Relaxed structures from a DFT study of CF3COOH adsorbed on α-cristobalite SiO2(101) with 4.9 single silanols per nm²

They can include metastable forms and reference structures, such as a clean host or a free molecule. Learned potentials proposed many of the starting structures, and made any amorphous part.

A slab (C2F3H17O66Si32), relaxed in r2SCAN+rVV10 with the first 40 atoms held:
120
Lattice="12.8567 0 0 -2.0524 12.6918 0 0 0 29" pbc="T T F"
H 7.08 2.814 5
H 3.353 5.987 5
H -0.375 9.16 5
H 8.755 12.333 5
H 1.73 0.184 5.474
H 10.859 3.357 5.474
H 7.132 6.53 5.474
H 3.405 9.703 5.474
O 5.86 1.102 6.332
O 2.133 4.275 6.332
O 11.262 7.448 6.332
O 7.535 10.621 6.332
Si 6.589 2.542 6.355
Si 2.862 5.715 6.355
Si -0.866 8.888 6.355
Si 8.264 12.061 6.355
Si 2.254 0.294 6.843
O 9.267 0.518 6.773
Si 11.383 3.467 6.843
O 5.539 3.691 6.773
Si 7.656 6.64 6.843
O 1.812 6.864 6.773
Si 3.929 9.813 6.843
O 10.941 10.037 6.773
O 0 2.816 6.898
O 9.129 5.989 6.898
O 5.402 9.162 6.898
O 1.675 12.335 6.898
Si 5.232 0.017 7.345
O 2.383 1.84 7.29
Si 1.505 3.19 7.345
O 11.512 5.013 7.29
Si 10.634 6.363 7.345
O 7.785 8.186 7.29
Si 6.907 9.536 7.345
O 4.058 11.358 7.29
O 7.806 2.577 7.414
O 4.078 5.75 7.414
O 0.351 8.923 7.414
O 9.48 12.096 7.414
Si 9.107 1.719 7.851
O 10.407 2.678 7.862
Si 5.378 4.889 7.85
O 6.677 5.849 7.865
Si 1.652 8.068 7.856
O 2.956 9.019 7.865
Si 10.774 11.237 7.85
O -0.775 12.186 7.865
O 5.276 0.642 8.83
O 1.527 3.828 8.826
O 10.664 7.01 8.821
O 6.904 10.182 8.823
O 8.934 1.146 9.349
O 5.186 4.287 9.338
O 10.523 10.661 9.338
O 1.478 7.526 9.374
O 9.197 5.348 10.22
O 1.74 11.672 10.213
Si 4.603 0.386 10.271
O 0.098 2.15 10.252
Si 0.875 3.571 10.276
Si 9.99 6.759 10.259
O 5.492 8.536 10.293
Si 6.263 9.968 10.284
O 3.585 1.602 10.583
O -0.139 4.781 10.622
O 8.971 7.964 10.596
O 5.244 11.159 10.642
Si 9.412 1.369 10.882
Si 5.668 4.489 10.869
Si 1.924 7.726 10.918
Si 11.046 10.844 10.858
O -0.34 10.203 10.989
O 10.878 0.747 11.136
O 7.149 3.906 11.115
O 9.545 2.94 11.24
O 5.77 6.067 11.209
O 3.405 7.132 11.188
Si 1.166 10.662 11.344
O -1.667 12.403 11.252
O 5.736 0.388 11.421
Si 12.429 1.101 11.382
O 2.044 3.59 11.395
Si 8.692 4.301 11.358
O 11.15 6.769 11.386
Si 4.969 7.448 11.363
O 2.017 9.281 11.361
O 7.45 9.98 11.377
Si 3.357 2.708 11.745
Si 8.742 9.086 11.743
O 8.343 0.624 11.826
O 4.627 3.713 11.831
Si -0.388 5.91 11.758
O 10.033 10.053 11.846
Si 5.047 12.285 11.808
O 0.884 6.91 11.851
O -0.192 1.766 12.849
O 8.9 4.996 12.819
O 1.279 11.465 12.752
O 5.225 8.035 12.883
O 3.022 1.962 13.15
H 6.146 8.215 13.14
O 8.334 8.353 13.142
H 3.337 1.053 13.241
H 0.713 1.719 13.187
H 9.793 4.933 13.184
O -0.752 5.211 13.181
H 8.712 7.483 13.316
O 4.971 11.64 13.279
H -0.317 4.382 13.404
H 1.655 10.975 13.503
H 4.287 11.005 13.522
H 4.079 7.863 13.965
F 0.18 8.935 14.242
O 2.819 9.867 14.326
O 3.216 7.653 14.447
C 2.496 8.722 14.578
C 1.073 8.436 15.113
F 0.828 7.144 15.278
F 0.905 9.061 16.283

A slab (C2F3H17O66Si32), relaxed in r2SCAN+rVV10 with the first 40 atoms held:
120
Lattice="12.8567 0 0 -2.0524 12.6918 0 0 0 29" pbc="T T F"
H 7.08 2.814 5
H 3.353 5.987 5
H -0.375 9.16 5
H 8.755 12.333 5
H 1.73 0.184 5.474
H 10.859 3.357 5.474
H 7.132 6.53 5.474
H 3.405 9.703 5.474
O 5.86 1.102 6.332
O 2.133 4.275 6.332
O 11.262 7.448 6.332
O 7.535 10.621 6.332
Si 6.589 2.542 6.355
Si 2.862 5.715 6.355
Si -0.866 8.888 6.355
Si 8.264 12.061 6.355
Si 2.254 0.294 6.843
O 9.267 0.518 6.773
Si 11.383 3.467 6.843
O 5.539 3.691 6.773
Si 7.656 6.64 6.843
O 1.812 6.864 6.773
Si 3.929 9.813 6.843
O 10.941 10.037 6.773
O 0 2.816 6.898
O 9.129 5.989 6.898
O 5.402 9.162 6.898
O 1.675 12.335 6.898
Si 5.232 0.017 7.345
O 2.383 1.84 7.29
Si 1.505 3.19 7.345
O 11.512 5.013 7.29
Si 10.634 6.363 7.345
O 7.785 8.186 7.29
Si 6.907 9.536 7.345
O 4.058 11.358 7.29
O 7.806 2.577 7.414
O 4.078 5.75 7.414
O 0.351 8.923 7.414
O 9.48 12.096 7.414
Si 1.65 8.062 7.85
Si 9.1 1.718 7.851
O 10.408 2.667 7.866
Si 5.38 4.893 7.851
O 6.679 5.851 7.861
O 2.95 9.022 7.865
Si 10.781 11.241 7.856
O -0.771 12.192 7.864
O 5.23 0.663 8.823
O 1.548 3.815 8.83
O 10.655 7.001 8.826
O 6.938 10.183 8.821
O 8.849 1.141 9.338
O 5.207 4.32 9.349
O 1.458 7.46 9.337
O 10.609 10.7 9.374
O 0.064 2.155 10.214
O 5.469 8.522 10.22
Si 4.588 0.45 10.283
Si 0.876 3.559 10.271
O 9.227 5.324 10.252
Si 10.004 6.745 10.277
Si 6.263 9.933 10.258
O 1.765 11.71 10.292
O 3.569 1.641 10.642
O -0.142 4.776 10.583
O 8.99 7.955 10.623
O 5.244 11.138 10.594
Si 9.371 1.325 10.859
Si 5.684 4.543 10.882
Si 1.941 7.663 10.869
Si 11.054 10.9 10.918
O 10.843 0.685 10.991
O 7.15 3.921 11.136
O 3.421 7.079 11.114
O 5.818 6.114 11.24
O 2.043 9.24 11.208
O -0.322 10.306 11.19
Si 12.348 1.144 11.345
O 9.514 2.884 11.252
O 5.775 0.462 11.377
O 2.008 3.562 11.421
Si 8.701 4.275 11.382
O 11.173 6.764 11.394
Si 4.964 7.475 11.357
O 7.423 9.942 11.386
Si 1.243 10.622 11.362
O -1.709 12.455 11.361
Si -0.37 5.882 11.744
Si 5.014 12.26 11.741
O 8.358 0.534 11.846
Si 3.372 2.767 11.808
O 4.615 3.799 11.826
O 0.899 6.887 11.831
Si 8.742 9.084 11.758
O 10.014 10.085 11.852
O 12.463 1.945 12.754
O 8.938 4.939 12.849
O 5.171 8.17 12.818
O 1.504 11.209 12.882
O -0.706 5.136 13.15
H 2.425 11.387 13.136
O 4.605 11.524 13.14
H -0.389 4.228 13.241
H 9.843 4.892 13.187
H 6.064 8.108 13.184
O 8.379 8.386 13.182
O 3.298 2.123 13.279
H 4.981 10.653 13.312
H 8.815 7.558 13.406
H -0.013 1.457 13.503
H 2.615 1.486 13.522
H 0.364 11.039 13.97
F 9.323 12.098 14.244
O 1.155 0.352 14.325
O -0.496 10.831 14.458
C -1.217 11.9 14.585
C 10.217 11.615 15.122
F 9.977 10.324 15.305
F 10.045 12.256 16.284

A slab (C2F3H17O66Si32), relaxed in r2SCAN+rVV10 with the first 40 atoms held:
120
Lattice="12.8567 0 0 -2.0524 12.6918 0 0 0 29" pbc="T T F"
H 7.08 2.814 5
H 3.353 5.987 5
H -0.375 9.16 5
H 8.755 12.333 5
H 1.73 0.184 5.474
H 10.859 3.357 5.474
H 7.132 6.53 5.474
H 3.405 9.703 5.474
O 5.86 1.102 6.332
O 2.133 4.275 6.332
O 11.262 7.448 6.332
O 7.535 10.621 6.332
Si 6.589 2.542 6.355
Si 2.862 5.715 6.355
Si -0.866 8.888 6.355
Si 8.264 12.061 6.355
Si 2.254 0.294 6.843
O 9.267 0.518 6.773
Si 11.383 3.467 6.843
O 5.539 3.691 6.773
Si 7.656 6.64 6.843
O 1.812 6.864 6.773
Si 3.929 9.813 6.843
O 10.941 10.037 6.773
O 0 2.816 6.898
O 9.129 5.989 6.898
O 5.402 9.162 6.898
O 1.675 12.335 6.898
Si 5.232 0.017 7.345
O 2.383 1.84 7.29
Si 1.505 3.19 7.345
O 11.512 5.013 7.29
Si 10.634 6.363 7.345
O 7.785 8.186 7.29
Si 6.907 9.536 7.345
O 4.058 11.358 7.29
O 7.806 2.577 7.414
O 4.078 5.75 7.414
O 0.351 8.923 7.414
O 9.48 12.096 7.414
Si 1.65 8.062 7.85
Si 9.1 1.718 7.851
O 10.408 2.667 7.866
Si 5.38 4.893 7.851
O 6.679 5.851 7.861
O 2.95 9.022 7.865
Si 10.781 11.241 7.856
O -0.771 12.192 7.864
O 5.229 0.662 8.824
O 1.549 3.816 8.829
O 10.656 7.002 8.826
O 6.937 10.183 8.82
O 8.848 1.143 9.338
O 5.207 4.32 9.349
O 1.458 7.46 9.338
O 10.607 10.701 9.374
O 0.065 2.154 10.212
O 5.467 8.523 10.22
Si 4.587 0.45 10.284
Si 0.875 3.559 10.27
O 9.226 5.325 10.25
Si 10.003 6.745 10.275
Si 6.261 9.933 10.258
O 1.763 11.71 10.294
O 3.569 1.642 10.642
O -0.143 4.775 10.582
O 8.99 7.956 10.62
O 5.244 11.139 10.594
Si 9.369 1.327 10.859
Si 5.683 4.544 10.882
Si 1.939 7.663 10.87
Si 11.052 10.901 10.919
O 10.841 0.686 10.991
O 7.15 3.923 11.136
O 3.42 7.08 11.116
O 5.817 6.115 11.24
O 2.04 9.241 11.21
O -0.325 10.306 11.19
Si 12.347 1.145 11.344
O 9.513 2.886 11.252
O 5.774 0.462 11.378
O 2.008 3.562 11.42
Si 8.701 4.277 11.381
O 11.172 6.764 11.394
Si 4.963 7.476 11.358
O 7.421 9.942 11.386
Si 1.24 10.622 11.363
O -1.712 12.455 11.363
Si -0.371 5.882 11.744
Si 5.014 12.26 11.742
O 8.357 0.536 11.846
Si 3.371 2.768 11.808
O 4.614 3.8 11.826
O 0.898 6.886 11.832
Si 8.74 9.083 11.757
O 10.011 10.085 11.852
O 12.46 1.951 12.75
O 8.939 4.944 12.847
O 5.172 8.172 12.818
O 1.496 11.209 12.884
O -0.709 5.134 13.148
H 2.416 11.39 13.141
O 4.607 11.525 13.141
H -0.395 4.224 13.238
H 9.844 4.898 13.185
H 6.066 8.111 13.182
O 8.376 8.38 13.178
O 3.296 2.122 13.278
H 4.981 10.653 13.312
H 8.802 7.544 13.393
H -0.019 1.463 13.502
H 2.611 1.489 13.523
H 0.348 11.041 13.965
F 9.308 12.131 14.246
O 1.145 0.356 14.325
O -0.515 10.833 14.447
C -1.233 11.904 14.577
C 10.2 11.622 15.112
F 9.948 10.33 15.27
F 10.037 12.241 16.287

A slab (C2F3H17O66Si32), relaxed in r2SCAN+rVV10 with the first 40 atoms held:
120
Lattice="12.8567 0 0 -2.0524 12.6918 0 0 0 29" pbc="T T F"
H 7.08 2.814 5
H 3.353 5.987 5
H -0.375 9.16 5
H 8.755 12.333 5
H 1.73 0.184 5.474
H 10.859 3.357 5.474
H 7.132 6.53 5.474
H 3.405 9.703 5.474
O 5.86 1.102 6.332
O 2.133 4.275 6.332
O 11.262 7.448 6.332
O 7.535 10.621 6.332
Si 6.589 2.542 6.355
Si 2.862 5.715 6.355
Si -0.866 8.888 6.355
Si 8.264 12.061 6.355
Si 2.254 0.294 6.843
O 9.267 0.518 6.773
Si 11.383 3.467 6.843
O 5.539 3.691 6.773
Si 7.656 6.64 6.843
O 1.812 6.864 6.773
Si 3.929 9.813 6.843
O 10.941 10.037 6.773
O 0 2.816 6.898
O 9.129 5.989 6.898
O 5.402 9.162 6.898
O 1.675 12.335 6.898
Si 5.232 0.017 7.345
O 2.383 1.84 7.29
Si 1.505 3.19 7.345
O 11.512 5.013 7.29
Si 10.634 6.363 7.345
O 7.785 8.186 7.29
Si 6.907 9.536 7.345
O 4.058 11.358 7.29
O 7.806 2.577 7.414
O 4.078 5.75 7.414
O 0.351 8.923 7.414
O 9.48 12.096 7.414
Si 9.105 1.72 7.857
O 10.409 2.674 7.863
Si 5.377 4.892 7.854
O 6.68 5.847 7.863
Si 1.646 8.063 7.851
O 2.953 9.015 7.865
Si 10.783 11.239 7.851
O -0.774 12.196 7.864
O 5.248 0.673 8.813
O 1.529 3.834 8.822
O 10.685 7.01 8.816
O 6.903 10.143 8.849
O 1.407 7.481 9.336
O 8.923 1.171 9.369
O 5.186 4.321 9.353
O 10.609 10.666 9.353
O 0.084 2.16 10.232
O 9.21 5.324 10.187
Si 10.001 6.735 10.239
O 1.796 11.665 10.239
Si 4.591 0.413 10.258
Si 0.862 3.581 10.263
O 5.461 8.523 10.345
Si 6.268 9.922 10.319
O 3.548 1.599 10.599
O -0.166 4.778 10.601
O 8.97 7.939 10.555
O 5.297 11.153 10.696
Si 9.4 1.381 10.906
Si 5.653 4.528 10.892
Si 1.918 7.663 10.862
Si -1.755 10.878 10.883
O 3.375 7 11.022
O 10.871 0.768 11.148
O 7.136 3.932 11.123
O -0.283 10.279 11.136
O 2.071 9.225 11.241
O 9.516 2.947 11.298
O 5.76 6.087 11.291
O -1.669 12.439 11.273
O 5.769 0.475 11.357
Si 12.422 1.133 11.381
O 2.02 3.602 11.391
Si 8.676 4.322 11.354
O 11.137 6.76 11.386
Si 4.879 7.441 11.412
O 7.459 9.892 11.427
Si 1.276 10.622 11.376
Si 3.336 2.728 11.744
Si -0.397 5.899 11.749
Si 8.807 9.054 11.707
O 4.616 3.711 11.829
O 0.869 6.899 11.833
O 10.05 10.071 11.82
Si 5.018 12.317 11.798
O 8.358 0.605 11.868
O -0.2 1.824 12.839
O 8.893 5.092 12.784
O 1.519 11.294 12.837
O 4.876 8.026 12.912
H 8.651 7.282 13.099
O 8.666 8.252 13.142
H 0.705 1.78 13.178
O 2.974 2.017 13.164
H 9.786 5.024 13.153
O -0.761 5.181 13.164
H 2.43 11.272 13.168
O 4.583 11.713 13.232
H -0.385 4.311 13.335
H 5.583 8.569 13.281
H 3.4 1.178 13.369
H 5.18 11.139 13.742
O 6.352 9.986 14.393
H 8.479 8.962 14.541
C 7.211 10.182 15.231
O 8.35 9.571 15.338
F 5.848 11.843 16.214
F 7.985 12.196 16.197
C 7.038 11.261 16.324
F 7.14 10.715 17.539
